Relaxed structures from a DFT study of these cases:
- N on O's site with added F near the interface of amorphous SiO2 on amorphous InGaZnO4 (model 2)
- N on O's site near the interface of amorphous SiO2 on amorphous InGaZnO4 (model 2)

They can include metastable forms and reference structures, such as a clean host or a free molecule. Learned potentials proposed many of the starting structures, and made any amorphous part.

A periodic cell (FGa20In20NO149Si35Zn20, charge -1, net moment 1 μB), relaxed in r2SCAN:
246
Lattice="11 0 0 0 11 0 0 0 26.7144" pbc="T T T"
In 0.018 9.035 0.039
O 3.474 9.06 0.09
Zn 9.03 1.15 0.229
O 7.031 1.53 0.2
In 8.44 5.923 0.173
Zn 10.713 3.529 0.605
O 7.201 4.061 0.592
O 6.686 7.046 0.753
O 6.815 9.628 0.941
O 9.773 10.53 0.983
Ga 2.569 10.524 1.076
Zn 2.671 7.564 1.223
O 9.714 7.752 1.217
Zn 6.069 0.404 1.4
Zn 2.344 2.541 1.729
O 3.959 6.237 1.685
O 4.251 0.011 1.79
O 9.535 2.414 1.777
O 1.452 9.173 1.787
O 1.017 4.053 2.002
O 1.641 0.833 2.133
O 9.086 5.326 2.124
In 8.495 9.199 2.243
Zn 10.578 0.717 2.415
Zn 10.688 6.559 2.383
In 7.878 3.428 2.573
In 5.716 6.647 2.599
O 3.56 3.318 2.926
O 1.482 6.826 2.9
O 6.567 1.863 3.187
In 2.828 5.229 3.164
Ga 4.536 10.197 3.441
O 7.479 7.613 3.45
O 8.903 10.798 3.51
Ga 1.636 8.563 3.617
O 6.738 5.035 3.657
O 3.536 8.688 3.697
In 0.033 3.59 3.782
O 6.342 10.158 3.755
Ga 8.485 5.962 3.87
Zn 4.806 2.342 3.989
Zn 1.917 0.811 4.245
O 0.134 1.603 4.186
Ga 7.346 0.638 4.429
O 9.11 4.066 4.402
O 4.429 6.216 4.449
O 10.06 6.746 4.428
O 3.874 0.577 4.477
O 0.922 9.984 4.585
O 1.532 4.652 5.014
Zn 10.066 0.065 5.088
Zn 6.901 8.638 5.105
Ga 5.731 5.104 5.35
O 4.58 3.589 5.549
O 1.795 7.736 5.533
Ga 3.707 7.659 5.483
O 8.639 1.378 5.599
O 5.046 8.944 5.947
Ga 2.758 3.606 6.015
O 2.284 1.813 6.117
In 0.239 6.307 6.125
O 6.665 6.731 6.145
O 8.318 9.557 6.068
O 6.212 0.959 6.19
In 9.01 3.282 6.416
Ga 1.094 9.453 6.43
O 7.001 4.224 6.495
In 4.376 10.974 6.455
O 10.942 10.931 6.862
O 3.985 6.646 7.115
Zn 7.918 0.419 7.244
O 9.521 5.34 7.151
O 2.716 9.822 7.191
Ga 0.825 1.488 7.261
Zn 6.175 2.634 7.346
O 10.898 3.066 7.334
Ga 7.725 5.828 7.374
Zn 5.571 7.744 7.515
O 10.908 8.296 7.459
Ga 9.119 8.867 7.532
O 2.825 4.062 7.791
O 8.082 2.281 8.152
O 1.062 6.089 8.231
Ga 2.94 5.857 8.373
O 8.259 7.489 8.439
O 4.459 0.588 8.492
Zn 3.391 2.368 8.568
Zn 0.036 4.462 8.702
O 8.503 10.208 8.721
O 1.714 1.275 8.836
O 5.473 2.999 9.128
O 7.094 5.427 9.121
O 5.422 8.779 9.055
In 3.482 9.709 9.126
Ga 0.667 7.792 9.275
O 2.616 7.699 9.613
Ga 8.732 2.677 9.815
Ga 5.669 4.627 9.945
Ga 8.718 6.244 9.897
Zn 10.034 10.684 9.891
O 10.206 1.606 10.03
O 3.894 5.422 10.02
O 0.649 9.584 9.993
O 9.459 4.456 10.143
In 7.188 9.048 10.101
Ga 1.037 2.024 10.342
O 10.357 7.123 10.409
In 5.056 1.264 10.473
O 3.311 2.497 10.551
O 1.062 3.922 10.611
O 3.546 10.637 11.036
O 7.652 2.235 11.248
Ga 2.874 4.169 11.237
Ga 3.515 7.12 11.209
O 7.87 7.211 11.274
O 6.202 10.607 11.283
O 8.901 9.873 11.419
Zn 10.575 4.388 11.834
O 5.89 4.736 11.767
O 5.202 7.682 11.826
In 1.586 10.167 11.783
O 1.068 1.169 11.94
O 2.562 5.864 12.256
In 9.562 8.077 12.307
In 7.807 0.46 12.353
O 2.719 8.475 12.407
In 4.643 9.579 12.533
Zn 6.836 3.356 12.685
In 6.64 6.403 12.827
O 3.239 3.458 12.925
F 10.707 6.252 12.904
Zn 1.428 7.26 13.301
O 6.138 1.72 13.38
O 0.232 8.997 13.401
In 1.982 1.965 13.645
N 10.203 3.475 13.57
O 7.862 4.707 13.762
O 8.214 7.505 13.979
O 1.999 10.851 13.982
O 10.993 2.631 14.213
In 3.267 5.102 14.181
O 8.275 10.959 14.229
O 5.23 10.431 14.255
O 5.092 6.253 14.384
Si 5.454 0.958 14.639
Si 0.821 9.967 14.637
Si 8.994 4.061 14.731
O 3.975 1.653 14.983
O 2.023 6.6 15.101
O 10.705 10.929 15.25
O 2.328 3.599 15.366
Si 9.136 10.647 15.517
O 8.269 2.896 15.594
Si 8.047 7.849 15.567
O 3.885 8.326 15.622
Si 5.108 7.278 15.671
O 9.88 4.94 15.792
O 6.459 8.118 15.766
O 1.336 9.017 15.828
O 6.256 1.22 16.03
O 8.974 9.095 15.96
Si 3.454 2.728 16.101
Si 2.401 7.848 16.088
O 4.706 3.702 16.462
Si 7.655 1.781 16.604
O 8.36 6.71 16.685
O 8.703 0.571 16.773
O 4.803 6.322 16.935
Si 9.472 5.656 17.201
O 2.774 1.919 17.289
Si 4.956 4.86 17.568
O 2.431 7.578 17.669
O 7.423 2.383 18.087
O 10.603 6.41 18.095
O 8.941 4.535 18.239
O 6.428 4.797 18.152
O 0.594 0.794 18.32
Si 1.885 1.772 18.607
Si 7.58 3.844 18.743
O 3.86 4.629 18.721
O 1.348 3.185 19.177
Si 2.588 7.899 19.241
O 9.855 9.757 19.264
Si 10.804 0.063 19.538
O 3.054 9.411 19.562
O 2.9 1.071 19.658
Si 10.87 6.601 19.705
O 3.685 6.945 19.924
O 1.164 7.541 19.903
Si 3.838 5.365 20.174
O 9.872 1.15 20.319
O 7.453 3.806 20.344
O 0.097 5.146 20.407
Si 2.588 10.692 20.445
O 9.685 7.433 20.457
Si 1.214 3.976 20.589
Si 9.277 8.994 20.621
O 0.986 10.601 20.565
O 5.238 5.188 20.896
O 2.61 4.707 20.977
O 7.687 9.056 20.978
Si 6.493 4.403 21.512
O 0.937 2.856 21.725
O 7.738 0.56 21.844
Si 9.36 0.615 21.772
O 9.827 10.013 21.818
O 3.247 10.81 21.89
Si 7.207 10.043 22.209
O 5.875 3.149 22.313
O 5.615 9.903 22.283
O 7.277 5.465 22.402
O 10.002 1.545 22.916
Si 4.383 10.652 23.012
Si 0.434 2.283 23.152
O 9.619 5.077 23.421
O 8.746 7.473 23.382
O 4.951 1.049 23.589
Si 8.249 5.938 23.6
Si 5.336 2.606 23.713
O 7.835 9.816 23.691
O 1.356 1.237 23.999
O 3.963 3.35 24.211
O 0.444 3.508 24.182
O 3.746 9.818 24.223
O 0.975 6.009 24.268
Si 8.842 8.742 24.392
Si 10.783 4.93 24.508
O 6.497 2.906 24.809
O 3.291 7.288 24.816
O 10.305 9.202 24.815
O 7.597 5.718 25.026
Si 3.985 8.672 25.333
Si 2.084 6.365 25.393
O 5.589 8.486 25.443
Si 1.194 1.275 25.635
Si 3.466 3.514 25.743
O 8.132 8.329 25.808
O 2.745 4.944 25.934
O 10.248 4.941 26.054
O 10.776 1.846 26.168
O 2.375 2.353 26.235
O 1.529 10.818 26.237
Si 6.388 2.974 26.433
O 1.318 7.166 26.565
Si 6.714 8.41 26.579
O 4.762 3.182 26.697

A periodic cell (FGa20In20NO149Si35Zn20), relaxed in r2SCAN:
246
Lattice="11 0 0 0 11 0 0 0 26.7144" pbc="T T T"
In 8.403 5.795 0.092
In 10.995 9.037 0.065
O 6.995 1.458 0.167
O 3.522 9.057 0.156
Zn 9.027 1.169 0.255
O 7.25 3.958 0.537
Zn 10.736 3.523 0.61
O 6.704 6.913 0.735
O 6.806 9.493 0.903
Zn 5.907 0.182 1.001
O 9.748 10.551 1
Ga 2.546 10.516 1.121
Zn 2.665 7.567 1.247
O 9.73 7.813 1.285
Zn 2.362 2.528 1.739
O 3.963 6.243 1.673
O 4.232 0.058 1.798
O 9.559 2.424 1.812
O 1.44 9.171 1.825
O 1.037 4.066 2.005
O 9.089 5.333 2.095
O 1.625 0.836 2.179
Zn 10.712 6.574 2.348
In 8.494 9.239 2.266
Zn 10.568 0.716 2.466
In 7.899 3.453 2.59
In 5.726 6.662 2.584
O 3.557 3.323 2.945
O 1.494 6.83 2.948
In 2.844 5.232 3.161
O 6.614 2.004 3.349
O 7.481 7.652 3.438
Ga 4.574 10.273 3.467
O 8.94 10.825 3.549
O 6.763 5.076 3.637
Ga 1.637 8.592 3.649
O 3.548 8.762 3.691
In 0.037 3.587 3.755
Ga 8.499 5.994 3.839
O 6.376 10.207 3.755
Zn 4.833 2.397 4.005
Zn 1.909 0.824 4.296
O 0.153 1.633 4.262
Ga 7.37 0.691 4.439
O 9.154 4.087 4.419
O 4.454 6.257 4.388
O 10.075 6.77 4.406
O 3.861 0.635 4.495
O 0.909 10.01 4.633
O 1.554 4.61 5.039
Zn 6.927 8.703 5.098
Zn 10.072 0.083 5.172
Ga 5.741 5.157 5.331
Ga 3.748 7.72 5.427
O 1.824 7.791 5.529
O 4.583 3.64 5.575
O 8.642 1.375 5.661
O 5.05 9.025 5.944
In 0.301 6.298 6.034
Ga 2.776 3.586 6.094
O 6.714 6.769 6.072
O 8.348 9.588 6.106
O 6.184 0.976 6.219
O 2.317 1.791 6.274
O 7.051 4.253 6.412
In 4.322 0.069 6.501
In 9.055 3.267 6.457
Ga 1.091 9.485 6.477
O 10.978 10.981 6.946
O 4.087 6.636 6.968
O 9.583 5.325 7.082
O 2.704 9.889 7.247
Zn 7.858 0.396 7.294
Zn 6.154 2.711 7.255
Ga 7.783 5.847 7.291
Ga 0.851 1.513 7.434
Zn 5.629 7.764 7.453
O 10.895 8.355 7.51
O 10.878 3.069 7.553
Ga 9.063 8.856 7.603
O 2.879 4.045 7.864
O 1.24 6.115 7.958
O 8.015 2.251 8.149
Ga 3.065 5.877 8.252
O 8.254 7.407 8.375
O 4.422 0.639 8.574
Zn 0.018 4.669 8.719
Zn 3.307 2.434 8.849
O 8.314 10.118 8.798
O 5.43 3.073 9.009
O 7.144 5.311 9.005
O 5.395 8.74 9.012
O 1.64 1.332 9.099
Ga 0.646 7.654 9.191
In 3.542 9.727 9.151
O 2.523 7.808 9.58
O 4.178 5.783 9.756
Ga 8.685 6.049 9.839
Ga 8.528 2.583 9.866
Ga 5.66 4.665 9.895
O 10.538 6.341 9.882
O 9.939 1.427 10.135
Zn 9.699 10.541 10.11
In 6.958 8.927 10.315
In 5.283 1.392 10.406
O 9.188 4.23 10.404
O 0.07 9.123 10.429
Ga 0.654 1.956 10.501
O 3.653 2.652 10.817
O 0.973 3.774 10.807
O 3.34 10.584 11.016
Ga 3.713 7.099 11.075
O 7.284 2.047 11.168
O 8.009 7.159 11.15
O 5.935 10.617 11.312
Ga 2.674 3.914 11.624
O 8.537 9.799 11.579
O 5.982 4.767 11.715
In 1.484 10.048 11.742
O 5.35 7.872 11.79
Zn 10.438 4.583 11.902
O 0.849 1.06 12.091
O 3.023 5.679 12.182
In 9.651 8.148 12.261
O 2.769 8.275 12.292
In 7.421 0.337 12.595
Zn 6.966 3.404 12.671
In 6.75 6.436 12.742
N 10.788 6.359 12.655
In 4.366 9.691 12.699
Zn 1.544 7.036 13.1
O 2.562 3.438 13.404
O 0.322 9.085 13.375
O 6.13 1.93 13.573
O 10.301 3.423 13.64
O 8.072 4.747 13.633
O 8.132 7.696 13.793
O 2.446 10.529 13.793
O 8.925 0.558 13.894
In 0.943 2.086 13.874
F 10.442 6.252 14.119
O 5.637 10.528 14.123
In 3.51 5.077 14.219
O 5.311 6.247 14.374
Si 1.169 9.896 14.529
Si 9.146 4.019 14.649
Si 5.573 1.018 14.799
O 0.171 0.09 15.047
O 2.224 6.539 15.019
Si 9.53 10.916 15.209
O 4.097 1.496 15.261
O 8.217 2.902 15.381
Si 8.203 8.061 15.37
O 9.094 9.391 15.476
O 4.078 8.246 15.634
O 1.61 2.497 15.72
Si 5.34 7.23 15.701
O 6.642 8.142 15.833
O 1.504 8.956 15.79
O 9.829 4.727 15.965
Si 2.565 7.774 16.038
O 6.534 1.094 16.113
Si 3.127 2.427 16.14
O 3.876 3.982 16.132
O 8.853 7.04 16.41
O 9.143 0.725 16.545
Si 7.941 1.797 16.518
O 5.131 6.187 16.926
Si 9.366 5.718 17.154
Si 4.649 4.729 17.417
O 2.572 7.476 17.614
O 3.137 1.988 17.679
O 5.883 3.838 17.877
O 7.963 2.405 18.011
O 8.17 5.066 18.027
O 10.513 6.14 18.211
O 0.728 0.794 18.412
Si 7.355 3.785 18.561
O 3.626 4.848 18.635
Si 1.996 1.783 18.797
Si 2.575 7.908 19.176
O 1.376 3.194 19.282
O 9.85 9.779 19.273
O 2.983 9.451 19.428
Si 10.844 0.054 19.569
Si 10.849 6.546 19.749
O 1.123 7.533 19.752
O 2.88 1.078 19.961
O 3.64 7.045 20.014
Si 3.802 5.453 20.139
O 7.319 3.772 20.17
O 9.928 1.142 20.369
O 9.697 7.436 20.479
Si 2.556 10.595 20.509
O 0.141 5.161 20.559
Si 9.289 8.998 20.629
O 0.958 10.495 20.619
Si 1.267 3.995 20.686
O 5.271 5.246 20.705
O 2.676 4.728 21.033
O 7.697 9.061 20.987
Si 6.468 4.423 21.387
Si 9.396 0.601 21.813
O 1.006 2.865 21.812
O 7.773 0.552 21.915
O 9.826 9.99 21.855
O 3.199 10.469 21.957
Si 7.241 10.025 22.243
O 5.802 3.252 22.27
O 7.344 5.437 22.257
O 5.651 9.886 22.337
O 10.043 1.528 22.961
Si 4.384 10.604 23.023
Si 0.47 2.268 23.205
O 4.841 1.101 23.41
O 9.629 4.995 23.406
O 8.79 7.402 23.363
Si 8.256 5.869 23.521
Si 5.273 2.629 23.64
O 7.848 9.741 23.728
O 1.387 1.216 24.05
O 3.925 3.367 24.213
O 0.479 3.486 24.251
O 0.948 6.013 24.292
Si 8.87 8.659 24.385
O 3.854 9.898 24.365
Si 10.782 4.904 24.508
O 6.441 2.819 24.761
O 3.229 7.335 24.832
O 10.313 9.151 24.837
O 7.556 5.622 24.926
Si 2.055 6.375 25.416
Si 3.996 8.662 25.383
O 5.585 8.35 25.452
Si 1.206 1.265 25.676
Si 3.455 3.526 25.749
O 8.161 8.175 25.792
O 2.736 4.957 25.951
O 10.234 4.922 26.056
O 10.786 1.835 26.208
O 2.382 2.354 26.28
O 1.528 10.804 26.282
Si 6.371 2.916 26.384
Si 6.739 8.263 26.548
O 1.298 7.157 26.611
O 4.764 3.185 26.689

A periodic cell (FGa20In20NO149Si35Zn20), relaxed in r2SCAN:
246
Lattice="11 0 0 0 11 0 0 0 26.7144" pbc="T T T"
O 7.018 1.459 0.14
In 8.433 5.811 0.113
In 0.012 9.017 0.052
Zn 9.045 1.143 0.239
O 3.532 9.022 0.159
O 7.262 3.964 0.545
Zn 10.747 3.501 0.605
O 6.725 6.918 0.757
O 6.811 9.494 0.907
Zn 5.929 0.199 0.994
O 9.76 10.521 0.988
Ga 2.565 10.492 1.104
Zn 2.687 7.529 1.242
O 9.738 7.768 1.257
Zn 2.384 2.518 1.721
O 3.993 6.21 1.686
O 4.253 0.037 1.779
O 9.566 2.394 1.795
O 1.451 9.152 1.81
O 1.052 4.045 1.995
O 1.645 0.822 2.147
O 9.107 5.309 2.103
Zn 10.738 6.552 2.341
In 8.506 9.198 2.256
Zn 10.589 0.691 2.44
In 7.916 3.432 2.582
In 5.75 6.636 2.606
O 1.523 6.808 2.932
O 3.57 3.293 2.952
In 2.871 5.208 3.171
O 6.625 1.962 3.299
Ga 4.595 10.245 3.446
O 7.505 7.622 3.462
O 8.966 10.773 3.54
Ga 1.679 8.571 3.631
O 6.788 5.051 3.675
O 3.589 8.724 3.663
In 0.062 3.573 3.755
O 6.394 10.162 3.759
Ga 8.526 5.962 3.85
Zn 4.86 2.371 4.003
O 0.176 1.611 4.231
Zn 1.936 0.809 4.257
Ga 7.385 0.652 4.391
O 9.168 4.052 4.406
O 4.494 6.233 4.416
O 10.111 6.74 4.386
O 3.878 0.608 4.468
O 0.95 9.998 4.603
O 1.591 4.588 5.018
Zn 10.103 0.09 5.146
Zn 6.927 8.663 5.128
Ga 5.777 5.149 5.382
Ga 3.772 7.689 5.439
O 1.865 7.779 5.51
O 8.635 1.336 5.611
O 4.622 3.61 5.581
In 0.325 6.292 6.019
O 5.049 8.994 5.961
Ga 2.804 3.551 6.075
O 6.165 0.955 6.195
O 6.754 6.768 6.165
O 8.338 9.532 6.158
O 2.346 1.756 6.263
In 9.041 3.222 6.427
Ga 1.127 9.494 6.442
In 4.31 0.063 6.49
O 7.07 4.248 6.481
O 10.992 10.969 6.913
O 9.601 5.289 7.044
O 4.094 6.587 6.996
Zn 7.833 0.32 7.237
Zn 6.13 2.679 7.256
O 2.712 9.902 7.263
Ga 0.863 1.498 7.418
Ga 7.823 5.825 7.381
O 10.941 8.341 7.443
O 10.877 3.037 7.471
Zn 5.602 7.733 7.499
Ga 9.115 8.818 7.634
O 2.886 4.013 7.839
O 1.218 6.103 7.932
O 7.982 2.152 8.085
Ga 3.028 5.832 8.257
O 8.52 7.303 8.482
O 4.43 0.671 8.585
Zn 10.872 4.675 8.66
O 8.321 10.079 8.803
Zn 3.291 2.43 8.856
O 5.452 3.094 9.026
O 5.436 8.785 9.011
O 1.617 1.36 9.107
O 6.967 5.484 9.071
Ga 0.774 7.785 9.126
In 3.585 9.774 9.175
O 2.623 7.872 9.515
Ga 8.517 2.564 9.768
Ga 5.54 4.684 9.933
O 3.971 5.692 9.87
O 9.264 4.237 9.994
Ga 8.496 6.113 10.029
O 9.914 1.429 10.137
O 0.164 6.331 10.103
Zn 9.72 10.54 10.095
O 0.199 9.286 10.182
In 6.976 9.071 10.305
In 5.279 1.439 10.433
Ga 0.621 1.966 10.512
O 3.642 2.699 10.809
O 0.922 3.739 10.951
O 7.307 2.124 11.144
N 10.092 6.424 11.089
Ga 3.505 7.11 11.125
O 3.336 10.589 11.062
O 7.636 7.288 11.215
O 5.952 10.669 11.332
Ga 2.648 3.936 11.647
O 8.6 9.823 11.616
In 1.422 10.068 11.698
O 5.854 4.785 11.762
Zn 10.36 4.633 11.875
O 5.061 7.89 11.933
O 0.819 1.062 12.103
O 2.815 5.708 12.292
O 2.491 8.265 12.277
In 9.556 8.057 12.38
In 7.472 0.399 12.565
Zn 6.923 3.448 12.654
In 6.529 6.511 12.78
In 4.263 9.709 12.77
Zn 1.461 7.054 13.31
O 0.18 9.174 13.318
O 2.64 3.375 13.418
O 6.113 1.951 13.533
O 8.073 4.804 13.516
O 10.33 3.57 13.596
F 10.703 6.543 13.687
In 0.929 2.137 13.845
O 2.401 10.494 13.814
O 8.95 0.76 13.869
O 8.065 7.623 13.871
O 5.602 10.557 14.142
In 3.458 5.051 14.269
O 5.24 6.233 14.463
Si 1.081 9.889 14.496
Si 9.138 4.152 14.583
Si 5.56 1.058 14.777
O 0.14 0.105 15.057
Si 9.493 0.025 15.168
O 2.198 6.472 15.157
O 4.085 1.523 15.26
O 8.259 3.05 15.39
Si 8.119 8.145 15.403
O 8.91 9.539 15.355
O 3.992 8.276 15.649
O 1.58 2.525 15.707
O 1.38 8.885 15.724
O 9.798 5.009 15.811
Si 5.252 7.259 15.757
O 6.559 8.165 15.874
O 6.547 1.208 16.07
Si 3.096 2.431 16.141
Si 2.492 7.78 16.087
O 3.844 3.987 16.177
O 9.14 0.827 16.517
Si 7.949 1.911 16.491
O 8.862 7.276 16.522
O 5.026 6.241 16.997
Si 9.358 5.868 17.113
Si 4.598 4.754 17.455
O 3.095 1.962 17.671
O 2.505 7.566 17.671
O 5.873 3.912 17.888
O 8.161 5.15 17.934
O 7.964 2.499 17.993
O 10.522 6.176 18.194
O 0.705 0.787 18.431
Si 7.361 3.885 18.533
O 3.584 4.832 18.682
Si 1.968 1.783 18.805
Si 2.54 7.934 19.245
O 1.349 3.199 19.277
O 9.848 9.773 19.285
O 2.964 9.466 19.518
Si 10.822 0.059 19.595
Si 10.821 6.551 19.751
O 1.094 7.538 19.823
O 2.86 1.102 19.978
O 3.614 7.043 20.041
O 7.344 3.898 20.142
Si 3.759 5.451 20.181
O 9.883 1.139 20.377
O 0.088 5.151 20.54
O 9.648 7.426 20.466
Si 9.26 8.992 20.629
Si 2.531 10.635 20.564
Si 1.22 3.992 20.683
O 0.933 10.538 20.668
O 5.22 5.236 20.761
O 7.667 9.06 20.98
O 2.615 4.737 21.062
Si 6.468 4.45 21.392
Si 9.363 0.593 21.823
O 0.953 2.852 21.797
O 7.741 0.546 21.922
O 9.793 9.981 21.86
O 3.175 10.542 22.013
O 5.861 3.223 22.246
Si 7.213 10.017 22.243
O 7.316 5.464 22.289
O 5.622 9.875 22.33
O 10.017 1.51 22.975
Si 4.389 10.619 23.052
Si 0.446 2.254 23.202
O 4.897 1.096 23.447
O 9.618 4.995 23.411
O 8.796 7.409 23.368
Si 8.253 5.88 23.54
Si 5.322 2.633 23.632
O 7.823 9.734 23.727
O 1.382 1.206 24.031
O 3.966 3.372 24.188
O 0.467 3.475 24.242
O 0.95 5.999 24.282
Si 8.864 8.67 24.386
O 3.871 9.901 24.39
Si 10.779 4.895 24.506
O 6.485 2.853 24.752
O 3.231 7.33 24.809
O 10.309 9.167 24.83
O 7.571 5.643 24.954
Si 2.066 6.361 25.398
Si 4.006 8.643 25.383
O 5.591 8.322 25.455
Si 1.226 1.248 25.66
Si 3.48 3.516 25.723
O 8.165 8.191 25.798
O 2.757 4.946 25.925
O 10.245 4.909 26.058
O 10.809 1.815 26.204
O 2.406 2.342 26.248
O 1.554 10.786 26.259
Si 6.397 2.925 26.375
O 1.315 7.139 26.599
Si 6.743 8.26 26.556
O 4.785 3.175 26.669

A periodic cell (FGa20In20NO149Si35Zn20), relaxed in r2SCAN:
246
Lattice="11 0 0 0 11 0 0 0 26.7144" pbc="T T T"
O 6.985 1.449 0.148
In 8.399 5.787 0.104
In 10.984 9.016 0.064
Zn 9.021 1.145 0.238
O 3.513 9.031 0.153
O 7.24 3.95 0.548
Zn 10.723 3.502 0.611
O 6.702 6.905 0.751
O 6.788 9.481 0.907
Zn 5.897 0.178 0.985
O 9.734 10.527 0.996
Ga 2.539 10.497 1.104
Zn 2.66 7.538 1.239
O 9.718 7.785 1.288
Zn 2.352 2.522 1.723
O 3.957 6.217 1.689
O 4.227 0.031 1.788
O 9.541 2.394 1.797
O 1.434 9.153 1.813
O 1.022 4.049 2.008
O 9.08 5.309 2.104
O 1.619 0.823 2.157
In 8.476 9.21 2.268
Zn 10.56 0.699 2.449
Zn 10.7 6.548 2.359
In 7.89 3.421 2.59
In 5.718 6.638 2.598
O 1.485 6.808 2.939
O 3.532 3.297 2.962
In 2.834 5.214 3.178
O 6.602 1.969 3.342
O 7.471 7.62 3.461
Ga 4.567 10.238 3.453
O 8.934 10.789 3.549
O 6.753 5.047 3.65
Ga 1.636 8.565 3.635
O 3.544 8.725 3.691
In 0.042 3.578 3.773
Ga 8.491 5.962 3.847
O 6.366 10.163 3.76
Zn 4.822 2.368 4.006
O 0.154 1.612 4.247
Zn 1.912 0.804 4.259
Ga 7.354 0.65 4.433
O 9.141 4.047 4.413
O 4.445 6.228 4.414
O 10.068 6.723 4.427
O 3.856 0.602 4.477
O 0.921 9.988 4.61
O 1.543 4.6 5.056
Zn 6.893 8.663 5.122
Zn 10.079 0.075 5.151
Ga 5.736 5.123 5.342
Ga 3.727 7.688 5.446
O 1.806 7.754 5.535
O 4.577 3.609 5.586
O 8.626 1.326 5.65
O 5.026 8.987 5.963
Ga 2.766 3.568 6.1
In 0.264 6.286 6.093
O 6.682 6.73 6.128
O 8.301 9.548 6.139
O 6.165 0.941 6.209
O 2.341 1.759 6.269
In 9.038 3.216 6.433
O 7.046 4.214 6.419
Ga 1.095 9.458 6.449
In 4.295 0.051 6.493
O 10.973 10.936 6.92
O 4.013 6.622 7.011
O 9.57 5.263 7.114
Zn 6.134 2.668 7.247
Zn 7.835 0.346 7.288
Ga 7.766 5.788 7.321
O 2.688 9.867 7.259
Ga 0.868 1.454 7.412
O 10.885 8.298 7.446
O 10.876 2.992 7.474
Zn 5.578 7.72 7.486
Ga 9.065 8.829 7.613
O 2.825 4.048 7.863
O 8.002 2.214 8.125
O 1.121 6.073 8.099
Ga 2.99 5.876 8.308
O 8.338 7.336 8.393
O 4.423 0.618 8.568
Zn 10.984 4.522 8.72
Zn 3.309 2.439 8.839
O 8.324 10.082 8.819
O 5.404 3.048 8.993
O 7.072 5.321 9.04
O 5.423 8.719 9.038
O 1.643 1.347 9.087
Ga 0.709 7.793 9.166
In 3.567 9.719 9.161
O 2.576 7.782 9.533
Ga 8.534 2.612 9.817
O 4.086 5.721 9.822
Ga 5.589 4.632 9.904
Ga 8.615 6.093 9.871
O 9.34 4.3 10.146
O 10.523 6.637 10.098
O 0.319 9.414 10.095
Zn 9.727 10.534 10.114
O 9.921 1.453 10.159
In 6.981 8.953 10.346
In 5.256 1.366 10.423
Ga 0.647 1.977 10.476
O 0.974 3.802 10.75
O 3.654 2.666 10.806
O 3.418 10.592 11.037
O 7.301 2.117 11.133
Ga 3.638 7.104 11.111
O 7.895 7.152 11.19
O 6 10.631 11.318
Ga 2.669 3.929 11.604
N 10.723 6.548 11.588
O 8.608 9.756 11.617
O 5.891 4.747 11.729
In 1.498 10.118 11.682
O 5.247 7.883 11.842
Zn 10.458 4.633 11.91
O 0.887 1.127 12.074
O 2.892 5.704 12.21
O 2.642 8.279 12.275
In 7.493 0.374 12.549
In 9.558 8.062 12.546
Zn 6.927 3.413 12.661
In 6.622 6.431 12.747
In 4.308 9.668 12.774
Zn 1.293 6.977 12.859
O 0.222 9.289 13.22
O 2.573 3.426 13.377
O 6.129 1.914 13.524
O 8.078 4.773 13.529
O 10.357 3.571 13.602
O 2.433 10.535 13.789
O 8.97 0.726 13.853
In 0.948 2.113 13.865
O 7.996 7.608 13.896
F 10.729 6.839 14.023
O 5.626 10.529 14.138
In 3.414 5.098 14.244
O 5.251 6.248 14.401
Si 1.115 9.9 14.456
Si 9.152 4.13 14.594
Si 5.571 1.031 14.771
O 0.162 0.107 15.049
O 4.096 1.508 15.242
O 2.181 6.418 15.172
Si 9.515 10.993 15.155
O 8.95 9.49 15.315
O 8.295 3.001 15.383
Si 8.086 8.136 15.428
O 3.971 8.265 15.571
O 1.61 2.527 15.709
Si 5.24 7.267 15.703
O 1.381 8.883 15.666
O 9.788 4.994 15.821
O 6.527 8.202 15.882
Si 2.47 7.751 16.021
O 6.553 1.185 16.065
Si 3.129 2.432 16.134
O 3.882 3.974 16.136
O 9.135 0.771 16.512
Si 7.96 1.873 16.488
O 8.795 7.247 16.548
O 5.035 6.242 16.944
Si 9.362 5.859 17.122
Si 4.622 4.757 17.411
O 2.51 7.605 17.622
O 3.123 1.968 17.667
O 5.902 3.922 17.852
O 7.967 2.465 17.988
O 8.212 5.111 17.981
O 10.54 6.205 18.177
O 0.72 0.799 18.418
Si 7.372 3.855 18.533
O 3.61 4.828 18.642
Si 1.988 1.791 18.794
Si 2.559 7.949 19.194
O 1.363 3.204 19.268
O 9.853 9.788 19.273
O 2.981 9.479 19.494
Si 10.834 0.07 19.579
Si 10.844 6.57 19.733
O 1.122 7.549 19.8
O 2.87 1.109 19.974
O 3.641 7.054 19.979
O 7.325 3.845 20.143
Si 3.778 5.463 20.134
O 9.897 1.15 20.366
O 0.104 5.165 20.522
O 9.675 7.442 20.461
Si 2.542 10.636 20.546
Si 9.275 9.004 20.62
O 0.943 10.54 20.649
Si 1.238 4.009 20.668
O 5.234 5.246 20.729
O 2.635 4.76 21.026
O 7.682 9.067 20.976
Si 6.458 4.44 21.379
Si 9.375 0.605 21.811
O 0.975 2.882 21.8
O 7.753 0.553 21.92
O 9.805 9.994 21.852
O 3.179 10.533 21.998
Si 7.223 10.024 22.237
O 5.826 3.236 22.251
O 7.316 5.45 22.271
O 5.632 9.885 22.326
O 10.027 1.529 22.959
Si 4.388 10.617 23.041
Si 0.455 2.271 23.193
O 4.879 1.098 23.444
O 9.605 4.983 23.413
O 8.784 7.398 23.369
Si 8.239 5.869 23.53
Si 5.295 2.636 23.632
O 7.826 9.732 23.723
O 1.377 1.216 24.033
O 3.938 3.369 24.196
O 0.465 3.48 24.249
O 0.927 6.006 24.286
Si 8.854 8.659 24.387
O 3.866 9.898 24.379
Si 10.764 4.894 24.509
O 6.457 2.848 24.756
O 3.21 7.332 24.812
O 10.297 9.154 24.839
O 7.546 5.631 24.941
Si 2.043 6.366 25.401
Si 3.99 8.646 25.379
O 5.573 8.316 25.456
Si 1.203 1.255 25.66
Si 3.454 3.519 25.729
O 8.15 8.179 25.798
O 2.735 4.95 25.931
O 10.225 4.908 26.061
O 10.783 1.819 26.203
O 2.379 2.348 26.261
O 1.53 10.794 26.263
Si 6.368 2.915 26.378
O 1.291 7.142 26.603
Si 6.727 8.248 26.554
O 4.758 3.176 26.676
